Relaxed structures: Cmc21 Ag5SbS4(010) on F-43m AlP(110)

2 cells of Ag5SbS4(010) on 6 of AlP(110), with [100] along [1-10]; the film is strained by −0.8% and −4.5% in the plane and +3.4% along its normal. The learned potential PET-MAD placed the film on the substrate, for up to three pairs of terminations. DFT then relaxed up to 6 Å on each side of the interface, with the rest of the substrate held and the rest of the film rigid, and the same atoms of each slab alone.

The strained slab of Cmc21 Ag5SbS4(010) alone (80 Ag, 64 S and 16 Sb atoms), relaxed in r2SCAN+rVV10:
160
Lattice="7.7267 0 0 0 16.3908 0 0 0 38.4" pbc="T T F"
S 3.932 5.297 6.625
S 7.583 5.29 6.609
S 3.936 13.49 6.623
S 7.588 13.484 6.611
Sb 5.758 3.952 7.429
Sb 5.762 12.145 7.43
Ag 1.886 4.53 7.844
Ag 1.893 12.724 7.845
Ag 4.368 7.221 8.076
Ag 7.185 7.213 8.075
Ag 4.37 15.414 8.075
Ag 7.187 15.408 8.076
Ag 0.384 1.681 9.196
Ag 3.436 1.676 9.194
S 1.909 7.611 9.211
Ag 0.387 9.873 9.195
Ag 3.439 9.875 9.194
S 1.909 15.806 9.21
S 5.775 0.704 9.394
S 5.776 8.9 9.394
S 5.772 4.858 9.815
S 5.774 13.053 9.815
S 1.912 3.443 10.07
S 1.913 11.638 10.071
Ag 0.451 5.901 10.455
Ag 3.377 5.911 10.459
Ag 0.451 14.099 10.458
Ag 3.377 14.103 10.456
Ag 4.37 3.316 11.299
Ag 7.17 3.318 11.302
Ag 4.374 11.512 11.302
Ag 7.174 11.512 11.299
Ag 1.912 0.153 11.618
Ag 1.912 8.349 11.618
Sb 5.775 7.985 11.773
Sb 5.775 16.181 11.773
S 3.973 1.227 12.632
S 7.576 1.23 12.63
S 3.973 9.423 12.632
S 7.576 9.425 12.63
S 0.112 5.329 13.034
S 3.713 5.328 13.033
S 0.112 13.525 13.034
S 3.713 13.523 13.033
Sb 1.913 3.885 13.864
Sb 1.913 12.08 13.864
Ag 5.776 4.356 14.136
Ag 5.776 12.551 14.136
Ag 0.5 7.343 14.468
Ag 3.324 7.341 14.466
Ag 0.5 15.538 14.468
Ag 3.324 15.536 14.466
Ag 4.299 1.788 15.176
Ag 7.245 1.793 15.165
Ag 4.299 9.983 15.176
Ag 7.245 9.989 15.165
S 5.773 7.509 15.606
S 5.773 15.704 15.606
S 1.91 0.751 15.876
S 1.91 8.947 15.876
S 1.91 4.851 16.155
S 1.91 13.046 16.155
S 5.771 3.408 16.428
S 5.771 11.603 16.428
Ag 4.304 5.885 16.861
Ag 7.25 5.89 16.866
Ag 4.304 14.081 16.861
Ag 7.25 14.086 16.866
Ag 0.498 3.237 17.559
Ag 3.321 3.243 17.565
Ag 0.498 11.432 17.559
Ag 3.321 11.439 17.565
Ag 5.775 0.245 17.903
Ag 5.775 8.44 17.903
Sb 1.911 7.985 18.165
Sb 1.911 16.18 18.165
S 0.11 1.227 19
S 3.713 1.23 18.998
S 0.11 9.423 19
S 3.713 9.425 18.998
S 3.975 5.329 19.402
S 7.577 5.328 19.401
S 3.975 13.525 19.402
S 7.577 13.523 19.401
Sb 5.776 3.885 20.232
Sb 5.776 12.08 20.232
Ag 1.913 4.356 20.503
Ag 1.913 12.551 20.503
Ag 4.363 7.343 20.836
Ag 7.187 7.341 20.834
Ag 4.363 15.538 20.836
Ag 7.187 15.536 20.834
Ag 0.436 1.788 21.543
Ag 3.381 1.793 21.532
Ag 0.436 9.983 21.543
Ag 3.381 9.989 21.532
S 1.91 7.509 21.974
S 1.91 15.704 21.974
S 5.773 0.751 22.244
S 5.773 8.947 22.244
S 5.773 4.851 22.523
S 5.773 13.046 22.523
S 1.907 3.408 22.796
S 1.907 11.603 22.796
Ag 0.441 5.885 23.229
Ag 3.387 5.89 23.234
Ag 0.441 14.081 23.229
Ag 3.387 14.086 23.234
Ag 4.362 3.237 23.927
Ag 7.184 3.243 23.933
Ag 4.362 11.432 23.927
Ag 7.184 11.439 23.933
Ag 1.912 0.245 24.271
Ag 1.912 8.44 24.271
Sb 5.774 7.985 24.533
Sb 5.774 16.18 24.533
S 3.973 1.227 25.368
S 7.576 1.23 25.366
S 3.973 9.423 25.368
S 7.576 9.425 25.366
S 0.112 5.329 25.77
S 3.713 5.328 25.768
S 0.112 13.525 25.77
S 3.713 13.523 25.768
Sb 1.913 3.89 26.642
Sb 1.913 12.085 26.642
Ag 5.775 4.282 26.822
Ag 5.775 12.478 26.822
Ag 0.513 7.41 27.105
Ag 3.313 7.404 27.11
Ag 0.513 15.605 27.105
Ag 3.313 15.6 27.11
Ag 4.32 1.809 27.901
Ag 7.232 1.817 27.894
Ag 4.32 10.005 27.901
Ag 7.232 10.012 27.894
S 5.775 7.556 28.353
S 5.775 15.751 28.353
S 1.911 0.751 28.587
S 1.911 8.946 28.587
S 1.911 4.796 29.023
S 1.911 12.992 29.023
S 5.772 3.481 29.205
Ag 4.262 5.766 29.216
Ag 7.3 5.777 29.217
S 5.772 11.676 29.205
Ag 4.262 13.961 29.216
Ag 7.3 13.973 29.217
Ag 0.496 3.105 30.308
Ag 3.342 3.099 30.312
Ag 0.496 11.3 30.308
Ag 3.342 11.294 30.312
Ag 5.75 0.414 30.586
Ag 5.75 8.61 30.586
Sb 1.893 8.046 30.972
Sb 1.893 16.242 30.972
S 0.088 1.196 31.799
S 3.699 1.188 31.816
S 0.088 9.391 31.799
S 3.699 9.383 31.816
